Relaxed structures from a DFT study of interstitial H near the interface of amorphous HfO2 on amorphous InGa3Zn2O8

They can include metastable forms and reference structures, such as a clean host or a free molecule. Learned potentials proposed many of the starting structures, and made any amorphous part.

A periodic cell (Ga30HHf40In10O160Zn20, charge -1), relaxed in HSE06:
261
Lattice="11 0 0 0 11 0 0 0 25.96" pbc="T T T"
Ga 0.881 4.833 0.184
O 0.647 1.327 0.379
Ga 1.824 9.334 0.557
O 4.365 10.988 0.624
O 4.531 5.715 0.71
O 0.668 7.926 0.706
O 10.28 5.789 0.939
O 3.472 8.456 0.877
Zn 4.775 1.898 0.985
In 9.745 2.42 1.098
O 7.711 9.945 1.285
Zn 7.273 0.834 1.718
O 1.845 5.479 1.681
O 7.228 5.856 1.695
Zn 7.166 7.959 1.74
In 9.775 9.846 1.841
O 0.947 10.326 1.894
Ga 1.402 1.265 2.136
O 6.21 2.633 2.144
Zn 5.71 4.6 2.109
Ga 4.536 9.755 2.052
O 3.146 2.032 2.154
Ga 0.505 6.756 2.23
O 9.194 7.792 2.259
O 0.57 2.998 2.381
O 9.313 0.853 2.498
Ga 8.925 5.548 2.513
In 3.465 6.787 2.49
O 8.889 3.681 2.556
Zn 2.64 3.843 2.688
O 5.296 8.029 2.673
O 5.773 0.056 2.994
O 1.694 7.86 3.11
O 3.235 10.236 3.256
O 4.213 4.95 3.382
O 10.622 5.759 3.545
Zn 4.033 0.99 3.666
Zn 7.539 2.844 3.655
Ga 1.474 9.648 3.728
Ga 0.182 4.025 3.89
O 10.383 9.641 3.998
O 1.155 0.762 4.063
O 8.213 6.068 4.248
In 9.216 7.901 4.443
O 7.373 8.935 4.426
In 10.065 0.787 4.528
Ga 5.66 8.064 4.535
Ga 6.725 10.63 4.498
O 1.914 4.152 4.577
H 4.823 9.331 4.828
O 7.982 1.008 4.956
O 10.232 2.951 5.041
O 6.538 3.668 5.032
O 3.295 6.864 4.958
Ga 3.405 5.069 5.183
O 3.745 1.854 5.298
Ga 7.158 5.289 5.497
O 5.917 6.632 5.618
O 1.68 9.366 5.602
In 1.921 1.214 6.016
O 5.95 0.078 6.101
Zn 5.073 2.92 6.143
Ga 2.759 8.031 6.221
O 9.772 7.872 6.446
O 10.794 0.313 6.557
Zn 0.056 9.305 6.685
Ga 7.454 1.071 6.806
Ga 10.446 3.365 6.812
O 4.116 4.547 6.831
O 4.321 8.621 7.002
O 7.866 5.231 7.231
Ga 4.713 10.357 7.235
O 1.061 2.622 7.309
O 10.465 5.096 7.348
Zn 5.603 7.236 7.4
O 3.032 0.113 7.487
O 6.321 2.33 7.548
O 9.09 2.297 7.589
Ga 9.066 6.632 7.614
O 1.894 7.454 7.768
O 8.318 10.735 7.82
Ga 9.932 0.601 8.226
O 7.372 7.664 8.23
Zn 0.846 5.897 8.307
In 7.694 3.623 8.638
O 0.377 9.862 8.688
O 5.78 10.476 8.738
Ga 4.215 4.669 8.777
O 4.509 6.598 8.94
Ga 7.423 9.42 8.886
Ga 2.193 10.364 8.946
Zn 1.766 2.659 9.027
Zn 5.458 1.573 9.201
O 3.762 2.897 9.168
O 10.14 6.91 9.211
Ga 2.816 7.405 9.431
O 6.036 4.623 9.592
O 2.309 5.473 9.603
O 3.393 9.197 9.713
O 1.935 0.805 10.015
Ga 10.704 8.697 10.013
O 9.894 0.999 10.054
O 7.183 2.068 10.065
O 8.934 9.319 10.149
In 6.293 6.646 10.203
O 8.858 4.166 10.429
O 6.411 8.819 10.505
O 1.281 7.822 10.614
Ga 9.527 5.876 10.677
Ga 4.877 9.938 10.688
O 4.83 0.767 10.835
O 1.092 3.167 10.764
Ga 8.289 0.955 11.012
Zn 0.465 0.465 11.166
In 3.293 2.023 11.229
O 8.116 6.85 11.194
Ga 1.813 4.834 11.38
Zn 7.199 3.497 11.516
O 3.502 4.044 11.701
O 10.948 5.344 11.7
Ga 7.939 8.806 11.691
O 5.081 6.686 11.903
O 0.083 9.623 11.873
In 10.253 3.162 12.024
O 7.689 10.698 12.208
O 4.586 9.441 12.423
O 8.33 2.125 12.495
Ga 4.704 5.067 12.538
Ga 1.12 8.055 12.496
O 10.96 1.319 12.847
O 2.095 6.338 12.824
O 2.784 0.961 12.939
O 6.199 4.108 12.967
Zn 5.697 8.076 13.204
O 1.27 3.739 13.352
O 10.592 7.427 13.427
O 7.604 8.261 13.384
Zn 10.372 10.422 13.479
Zn 3.449 10.243 13.628
O 9.702 4.21 13.81
Hf 0.248 5.534 13.869
Hf 7.408 0.809 14.08
Hf 1.544 1.964 14.108
O 2.115 8.634 14.052
O 4.292 5.245 14.388
Zn 8.924 7.474 14.539
O 5.725 2.023 14.712
Hf 3.177 6.935 14.703
O 8.911 10.688 14.733
Hf 5.737 4.016 15.038
O 4.92 7.941 14.981
O 0.514 10.78 15.076
O 8.472 2.137 15.334
O 6.125 10.622 15.285
O 1.659 5.696 15.363
O 3.022 2.443 15.509
O 3.3 10.588 15.535
O 7.325 5.056 15.589
O 10.078 5.95 15.62
O 0.4 2.18 15.776
Hf 9.136 4.089 15.801
Hf 9.932 0.843 16.111
Hf 4.604 0.988 16.119
O 7.958 7.899 16.163
Hf 1.581 9.461 16.156
Hf 6.166 8.86 16.435
O 2.709 7.68 16.598
O -0.001 8.111 16.717
O 5.418 3.924 17.026
O 10.961 4.114 17.052
Hf 0.683 6.203 17.078
Hf 1.828 2.98 17.159
O 10.092 10.383 17.511
O 5.943 1.189 17.623
O 5.486 7.172 17.552
O 8.444 4.265 17.707
Hf 6.851 5.609 17.802
Hf 9.135 8.489 17.752
O 9.524 1.83 17.89
O 3.496 1.871 17.897
O 4.942 9.69 17.933
O 7.482 9.68 17.918
O 2.155 10.095 17.896
O 2.179 4.823 18.006
Hf 3.689 8.064 18.437
O 1.044 1.766 18.565
O 8.245 6.831 18.673
Hf 5.282 2.826 18.805
Hf 10.059 3.639 18.895
O 10.761 5.752 18.905
O 1.664 7.502 18.983
Hf 6.411 10.926 19.23
Hf 10.087 0.42 19.257
Hf 2.674 0.491 19.324
O 6.072 4.752 19.412
O 10.143 8.418 19.547
O 3.835 6.436 19.673
O 6.917 2.08 19.803
Hf 1.785 5.614 19.918
O 4.628 0.919 19.991
O 3.264 9.399 20.092
O 8.374 10.798 20.115
O 8.85 4.508 20.244
O 0.789 10.769 20.17
O 0.73 3.893 20.314
O 4.196 3.428 20.433
Hf 9.472 6.481 20.435
O 9.87 2.076 20.467
Hf 0.975 8.755 20.515
O 6.158 9.741 20.944
O 2.363 1.606 21.131
Hf 4.742 5.308 21.181
Hf 7.617 3.247 21.288
O 0.424 6.778 21.261
O 8.07 7.671 21.301
Hf 0.562 2.297 21.541
O 2.66 5.574 21.742
Hf 8.135 9.609 21.798
Hf 4.381 9.032 21.866
O 10.292 9.472 21.917
Hf 4.214 1.998 22.002
O 6.642 4.892 21.967
O 5.31 7.17 21.999
O 2.293 8.421 22.149
O 9.144 5.688 22.437
O 6.231 2.139 22.499
O 4.226 10.95 22.514
O 8.694 2.818 22.945
O 4.247 3.961 22.893
Hf 7.256 6.657 22.93
O 0.469 3.468 23.133
Hf 1.643 6.746 23.078
O 0.444 0.924 23.231
O 7.26 8.681 23.472
O 8.706 10.738 23.485
Hf 10.687 10.133 23.736
Hf 9.647 4.393 23.893
O 0.305 8.174 23.928
O 3.173 1.697 24.014
O 4.308 8.909 24.006
Hf 7.11 2.187 24.402
O 5.814 5.946 24.446
O 3.133 6.355 24.389
O 0.326 5.771 24.508
O 6.108 0.288 24.64
Hf 3.938 10.844 24.55
Hf 1.274 2.174 24.666
O 8.524 6.492 24.697
Hf 4.155 4.478 24.78
O 1.946 10.274 24.956
O 8.036 3.901 25.074
Hf 7.523 9.942 25.127
O 5.427 2.986 25.379
Hf 10.208 7.347 25.399
Hf 4.659 7.443 25.367
O 10.68 3.476 25.527
O 2.339 3.817 25.455
O 9.639 9.392 25.506
Zn 7.209 5.468 25.797
O 8.211 1.276 25.898
O 6.348 8.35 25.902

A periodic cell (Ga30HHf40In10O160Zn20, net moment 1 μB), relaxed in HSE06:
261
Lattice="11 0 0 0 11 0 0 0 25.96" pbc="T T T"
O 6.286 8.382 -0.001
Ga 0.873 4.846 0.165
O 0.647 1.328 0.373
Ga 1.823 9.342 0.536
O 4.52 5.743 0.733
O 4.301 10.986 0.66
O 0.516 8.068 0.836
O 10.282 5.832 0.929
O 3.459 8.453 0.904
Zn 4.792 1.889 0.999
In 9.766 2.413 1.077
O 7.71 9.964 1.287
Zn 7.31 0.843 1.698
O 1.834 5.505 1.651
O 7.18 5.811 1.691
Zn 7.066 7.955 1.772
In 9.791 9.789 1.789
O 1.075 10.354 1.919
Ga 1.441 1.262 2.113
O 6.274 2.616 2.145
Zn 5.703 4.555 2.096
Ga 4.513 9.767 2.09
O 3.177 2.026 2.182
Ga 0.538 6.766 2.258
O 9 7.768 2.292
O 9.368 0.838 2.445
O 0.648 3.018 2.361
In 3.49 6.749 2.44
Ga 8.9 5.638 2.489
O 9.024 3.732 2.597
Zn 2.571 3.834 2.713
O 5.237 8.053 2.863
O 5.782 0.045 2.972
O 1.758 7.825 3.15
O 4.187 4.868 3.371
O 10.588 5.816 3.534
O 3.363 10.16 3.473
Zn 7.614 2.861 3.625
Zn 4.072 1.011 3.698
Ga 1.532 9.639 3.698
Ga 0.035 4.032 3.788
O 10.33 9.586 3.913
O 1.189 0.722 4.044
O 8.172 6.067 4.244
In 10.097 0.715 4.469
In 9.063 7.946 4.456
Ga 6.756 10.642 4.455
O 1.777 4.359 4.628
Ga 5.489 7.838 4.717
O 7.115 8.88 4.671
O 8.038 0.954 4.924
O 3.529 6.882 4.91
O 10.251 2.869 4.98
O 6.657 3.585 5.091
Ga 3.432 5.029 5.148
O 3.692 1.979 5.264
Ga 7.31 5.192 5.564
O 1.631 9.321 5.568
O 6.001 6.45 5.786
O 5.894 0.24 5.97
In 1.943 1.137 5.985
H 0.824 4.941 6.033
Zn 5.106 2.911 6.146
Ga 2.774 8.037 6.11
O 4.587 8.693 6.329
O 9.715 7.923 6.441
O 10.744 0.265 6.505
Ga 10.536 3.216 6.739
Zn 0.037 9.303 6.687
Ga 7.481 1.099 6.752
O 4.079 4.528 6.818
O 0.161 4.979 6.765
Ga 4.766 10.377 7.089
O 8.235 5.167 7.208
O 1.051 2.397 7.384
Zn 5.54 7.239 7.432
O 3.061 10.985 7.395
O 6.373 2.34 7.558
O 9.158 2.335 7.613
Ga 8.887 6.853 7.666
O 2.019 7.503 7.706
O 8.31 10.794 7.847
Ga 9.979 0.615 8.22
O 7.308 7.721 8.232
Zn 0.848 5.98 8.269
O 5.75 10.423 8.618
In 7.746 3.626 8.674
Ga 4.239 4.681 8.735
O 0.423 9.943 8.681
O 4.495 6.663 8.929
Ga 7.412 9.485 8.891
Ga 2.249 10.396 8.934
Zn 1.83 2.676 9.05
O 10.133 6.598 9.023
Zn 5.526 1.522 9.164
O 3.817 2.904 9.171
O 6.066 4.697 9.462
Ga 2.787 7.404 9.458
O 2.293 5.501 9.599
O 3.424 9.18 9.673
O 2.063 0.823 10.032
O 9.93 0.961 10.076
O 7.202 2.079 10.093
O 8.976 9.25 10.123
In 6.289 6.661 10.225
Ga 10.792 8.985 10.158
O 8.851 4.144 10.506
O 6.433 8.87 10.502
Ga 9.549 5.865 10.635
O 1.217 7.852 10.59
O 1.049 3.168 10.749
Ga 4.858 9.901 10.727
O 4.928 0.722 10.813
Ga 8.321 0.96 11.031
O 8.146 6.868 11.128
Zn 0.573 0.679 11.197
In 3.444 2.035 11.223
Ga 1.795 4.821 11.385
Zn 7.215 3.482 11.583
O 3.509 4.069 11.671
O 10.957 5.388 11.699
Ga 7.967 8.794 11.694
O 5.083 6.712 11.902
O 0.206 9.755 11.892
In 10.239 3.202 12.052
O 7.782 10.673 12.221
O 4.53 9.42 12.444
O 8.334 2.112 12.534
Ga 4.684 5.099 12.547
Ga 1.147 8.091 12.514
O 2.107 6.404 12.82
O 2.847 1.034 12.939
O 0.011 1.399 12.908
O 6.158 4.11 12.974
Zn 5.696 8.094 13.232
O 1.313 3.838 13.325
O 10.59 7.499 13.411
O 7.599 8.223 13.37
Zn 10.395 10.502 13.483
Zn 3.438 10.283 13.658
O 9.718 4.245 13.817
Hf 0.238 5.601 13.862
Hf 7.443 0.83 14.11
Hf 1.641 2.089 14.103
O 2.12 8.672 14.082
O 4.271 5.28 14.383
Zn 8.932 7.523 14.56
O 5.771 2.043 14.738
Hf 3.174 6.972 14.72
O 8.927 10.701 14.761
O 4.919 7.968 15.001
Hf 5.685 4.029 15.066
O 0.488 10.741 15.103
O 8.528 2.159 15.34
O 6.128 10.633 15.29
O 1.643 5.737 15.355
O 3.116 2.555 15.505
O 7.288 5.064 15.592
O 10.06 5.99 15.613
O 3.278 10.653 15.552
O 0.52 2.15 15.783
Hf 9.109 4.134 15.802
Hf 9.98 0.863 16.119
Hf 4.632 1.004 16.132
O 7.955 7.919 16.178
Hf 1.574 9.471 16.178
Hf 6.166 8.88 16.457
O 2.71 7.694 16.618
O 10.996 8.123 16.741
O 10.955 4.119 17.027
O 5.406 3.958 17.056
Hf 0.673 6.214 17.081
Hf 1.86 3.002 17.175
O 10.088 10.401 17.525
O 5.965 1.214 17.634
O 5.485 7.197 17.574
O 8.442 4.293 17.715
Hf 6.841 5.63 17.822
Hf 9.135 8.508 17.766
O 3.509 1.871 17.891
O 9.553 1.851 17.891
O 4.935 9.724 17.935
O 7.48 9.697 17.936
O 2.153 10.097 17.923
O 2.17 4.85 18.008
Hf 3.683 8.09 18.453
O 1.071 1.798 18.587
O 8.24 6.851 18.692
Hf 5.287 2.841 18.82
Hf 10.066 3.661 18.894
O 10.756 5.767 18.907
O 1.662 7.524 19.005
Hf 6.412 10.943 19.239
Hf 10.076 0.437 19.268
Hf 2.678 0.504 19.329
O 6.083 4.764 19.437
O 10.137 8.434 19.564
O 3.834 6.449 19.677
O 6.922 2.098 19.814
Hf 1.784 5.636 19.927
O 4.634 0.941 19.999
O 3.271 9.423 20.107
O 8.37 10.816 20.134
O 0.777 10.795 20.188
O 0.735 3.911 20.32
O 8.861 4.528 20.26
O 4.191 3.444 20.438
Hf 9.466 6.502 20.446
O 9.871 2.099 20.462
Hf 0.966 8.778 20.525
O 6.151 9.752 20.944
O 2.374 1.606 21.144
Hf 4.739 5.325 21.186
Hf 7.614 3.272 21.287
O 0.415 6.792 21.274
O 8.066 7.687 21.327
Hf 0.571 2.298 21.523
O 2.662 5.593 21.75
Hf 8.115 9.628 21.812
Hf 4.38 9.051 21.873
O 10.284 9.468 21.94
Hf 4.22 2.009 22.003
O 6.636 4.911 21.985
O 5.295 7.184 22.012
O 2.287 8.439 22.151
O 6.233 2.154 22.51
O 9.133 5.71 22.475
O 4.244 10.967 22.53
O 8.703 2.809 22.93
O 4.242 3.969 22.902
Hf 7.237 6.681 22.943
O 0.481 3.469 23.124
Hf 1.637 6.767 23.076
O 0.436 0.935 23.228
O 7.184 8.715 23.475
O 8.685 10.744 23.494
Hf 10.679 10.148 23.743
Hf 9.669 4.366 23.855
O 3.178 1.711 24.025
O 0.343 8.202 23.979
O 4.278 8.926 24.017
Hf 7.109 2.214 24.405
O 3.104 6.357 24.41
O 0.309 5.787 24.499
O 5.787 5.962 24.458
Hf 3.938 10.864 24.562
O 6.092 0.318 24.694
Hf 1.28 2.175 24.658
O 8.466 6.623 24.73
Hf 4.145 4.481 24.781
O 1.937 10.29 24.948
O 8.036 3.95 25.027
Hf 7.502 9.944 25.134
O 5.43 3.012 25.41
Hf 10.193 7.35 25.394
Hf 4.634 7.454 25.351
O 10.68 3.489 25.521
O 2.332 3.822 25.456
O 9.615 9.412 25.499
Zn 7.207 5.495 25.786
O 8.232 1.321 25.881

A periodic cell (Ga30Hf40In10O160Zn20), relaxed in r2SCAN:
260
Lattice="11 0 0 0 11 0 0 0 25.96" pbc="T T T"
O 6.295 8.374 0.009
Ga 0.845 4.864 0.161
O 0.585 1.291 0.311
Ga 1.816 9.333 0.55
O 4.512 5.751 0.725
O 4.298 10.976 0.651
O 0.545 8.025 0.793
O 10.245 5.837 0.932
O 3.461 8.451 0.937
Zn 4.767 1.882 0.978
In 9.701 2.438 1.049
O 7.656 9.983 1.321
O 1.817 5.522 1.641
Zn 7.26 0.87 1.707
O 7.154 5.851 1.706
Zn 7.046 7.981 1.805
In 9.748 9.834 1.81
O 0.997 10.352 1.907
Ga 1.366 1.262 2.071
O 3.118 2.002 2.115
O 6.248 2.622 2.126
Zn 5.682 4.56 2.067
Ga 4.485 9.774 2.107
O 0.529 2.991 2.28
Ga 0.516 6.778 2.255
O 9.004 7.796 2.308
O 9.309 0.878 2.463
Ga 8.875 5.659 2.501
In 3.482 6.766 2.512
Zn 2.527 3.818 2.552
O 8.965 3.756 2.594
O 5.229 8.091 2.934
O 5.731 0.077 2.981
O 1.708 7.869 3.152
O 4.15 4.822 3.283
O 3.289 10.2 3.443
O 10.572 5.825 3.54
Zn 7.575 2.894 3.631
Zn 4.004 1.033 3.68
Ga 1.463 9.68 3.717
Ga 10.992 4.019 3.761
O 1.148 0.765 4.041
O 10.299 9.653 3.955
O 8.156 6.084 4.274
O 1.745 4.099 4.435
Ga 6.744 10.709 4.444
In 10.068 0.801 4.5
In 9.102 7.945 4.482
O 7.187 8.963 4.666
Ga 5.576 7.982 4.796
O 8.007 1.023 4.928
O 3.357 6.729 4.9
O 10.164 2.958 5.019
Ga 3.281 4.866 5.011
O 6.596 3.608 5.073
O 3.679 2.009 5.243
Ga 7.234 5.221 5.563
O 1.558 9.31 5.577
O 5.978 6.53 5.779
O 5.865 0.24 5.971
In 1.907 1.256 5.993
Ga 2.693 7.993 6.02
Zn 5.07 2.931 6.165
O 4.46 8.726 6.162
O 10.816 0.345 6.55
O 9.753 7.888 6.451
O 4.007 4.529 6.652
Zn 10.974 9.342 6.689
Ga 7.438 1.107 6.761
Ga 10.447 3.42 6.771
Zn 4.756 6.244 7.15
Ga 4.732 10.307 7.065
O 1.06 2.668 7.301
O 7.934 5.167 7.296
O 10.528 5.154 7.294
O 3.044 0.024 7.373
O 6.315 2.345 7.566
O 9.105 2.325 7.562
Ga 9.085 6.651 7.655
O 2.154 7.337 7.684
O 8.327 10.77 7.772
Ga 9.931 0.668 8.201
Zn 0.941 5.875 8.258
O 7.525 7.614 8.318
O 0.419 9.8 8.638
O 5.785 10.384 8.558
In 7.724 3.587 8.68
Ga 7.463 9.404 8.812
Ga 2.22 10.32 8.867
Zn 1.767 2.681 9.005
O 4.523 6.464 9.025
Zn 5.512 1.447 9.137
O 3.789 2.847 9.177
O 10.267 6.911 9.215
Ga 2.834 7.374 9.479
O 3.498 9.141 9.521
Ga 4.209 4.596 9.595
O 2.281 5.485 9.711
O 1.955 0.752 9.95
O 6.146 4.582 9.87
O 9.947 1.049 10.04
O 7.205 2.002 10.049
In 6.456 6.73 10.038
Ga 10.725 8.703 10.003
O 8.98 9.391 10.138
O 8.939 4.157 10.418
O 6.468 8.89 10.479
O 1.356 7.911 10.618
Ga 9.602 5.884 10.669
Ga 4.87 9.867 10.657
O 4.843 0.688 10.755
O 1.268 3.119 10.811
Ga 8.33 0.922 11.005
Zn 0.505 0.456 11.144
In 3.304 1.969 11.179
O 8.219 6.887 11.204
Zn 7.199 3.502 11.495
O 3.731 4.19 11.484
Ga 1.859 4.828 11.516
O 10.98 5.295 11.721
Ga 7.996 8.826 11.686
O 5.221 6.749 11.793
O 0.094 9.652 11.886
In 10.263 3.145 11.983
O 7.721 10.703 12.233
O 4.471 9.364 12.367
O 8.361 2.133 12.473
Ga 4.891 5.172 12.534
Ga 1.151 8.102 12.507
O 0.063 1.357 12.833
O 2.13 6.387 12.819
O 2.914 1.02 12.969
O 6.281 4.108 13.019
Zn 5.718 8.109 13.167
O 1.48 3.834 13.302
O 10.608 7.433 13.404
O 7.616 8.286 13.383
Zn 10.385 10.461 13.479
Zn 3.494 10.252 13.653
O 9.836 4.134 13.847
Hf 0.265 5.561 13.884
Hf 7.437 0.836 14.086
Hf 1.645 2.051 14.089
O 2.121 8.658 14.076
O 4.301 5.282 14.321
Zn 8.943 7.513 14.534
O 5.758 2.038 14.723
Hf 3.19 6.967 14.707
O 8.932 10.706 14.746
O 4.936 7.973 14.949
Hf 5.694 4.021 15.062
O 0.51 10.765 15.07
O 8.509 2.161 15.331
O 6.134 10.631 15.264
O 1.672 5.707 15.369
O 3.116 2.534 15.5
O 3.296 10.625 15.533
O 7.298 5.069 15.588
O 10.06 5.985 15.599
O 0.506 2.169 15.762
Hf 9.112 4.126 15.798
Hf 9.978 0.873 16.105
Hf 4.625 1.003 16.123
O 7.961 7.913 16.154
Hf 1.571 9.476 16.162
Hf 6.174 8.88 16.424
O 2.722 7.699 16.604
O 0 8.126 16.713
O 5.398 3.963 17.05
O 10.957 4.128 17.027
Hf 0.682 6.223 17.083
Hf 1.858 3.013 17.162
O 5.48 7.198 17.543
O 10.108 10.405 17.505
O 5.964 1.22 17.62
O 8.438 4.287 17.713
Hf 9.136 8.514 17.746
Hf 6.842 5.637 17.81
O 3.504 1.878 17.889
O 9.538 1.853 17.88
O 4.94 9.73 17.918
O 7.487 9.707 17.912
O 2.148 10.12 17.902
O 2.181 4.855 18.012
Hf 3.689 8.097 18.438
O 1.056 1.819 18.576
O 8.234 6.862 18.678
Hf 5.281 2.851 18.815
Hf 10.062 3.664 18.887
O 10.747 5.781 18.894
O 1.657 7.534 18.985
Hf 6.408 10.948 19.227
Hf 10.065 0.435 19.259
Hf 2.672 0.518 19.323
O 6.077 4.78 19.43
O 10.135 8.455 19.547
O 3.838 6.468 19.675
O 6.922 2.105 19.799
Hf 1.781 5.646 19.925
O 4.629 0.945 19.994
O 3.256 9.433 20.096
O 8.359 10.82 20.125
O 8.852 4.538 20.249
O 0.77 10.806 20.177
O 0.726 3.927 20.316
O 4.178 3.454 20.431
Hf 9.459 6.514 20.439
O 9.848 2.105 20.46
Hf 0.966 8.791 20.515
O 6.138 9.759 20.941
O 2.359 1.624 21.134
Hf 4.737 5.332 21.183
Hf 7.62 3.27 21.279
O 0.407 6.807 21.263
O 8.052 7.702 21.311
Hf 0.552 2.314 21.52
O 2.655 5.606 21.75
Hf 8.104 9.641 21.814
Hf 4.366 9.055 21.868
O 10.265 9.495 21.932
Hf 4.202 2.018 22.004
O 6.635 4.907 21.983
O 5.295 7.19 22.009
O 2.275 8.456 22.156
O 9.133 5.724 22.449
O 6.22 2.149 22.494
O 4.215 10.971 22.518
O 8.686 2.829 22.945
O 4.233 3.981 22.903
Hf 7.233 6.684 22.935
O 0.455 3.494 23.114
Hf 1.622 6.777 23.077
O 0.433 0.939 23.209
O 7.207 8.71 23.496
O 8.667 10.771 23.499
Hf 10.658 10.168 23.747
Hf 9.629 4.405 23.876
O 3.157 1.719 24.02
O 0.294 8.21 23.955
O 4.288 8.926 24.015
Hf 7.088 2.206 24.395
O 3.091 6.372 24.407
O 0.297 5.802 24.499
O 5.784 5.967 24.454
Hf 1.251 2.195 24.643
Hf 3.91 10.863 24.556
O 6.062 0.319 24.671
O 8.473 6.54 24.713
Hf 4.129 4.491 24.788
O 1.929 10.261 24.947
O 8.021 3.92 25.085
Hf 7.479 9.967 25.151
O 5.409 3.008 25.401
Hf 10.168 7.367 25.393
Hf 4.63 7.457 25.365
O 10.662 3.503 25.505
O 2.317 3.829 25.473
O 9.585 9.417 25.522
Zn 7.178 5.487 25.803
O 8.195 1.274 25.869
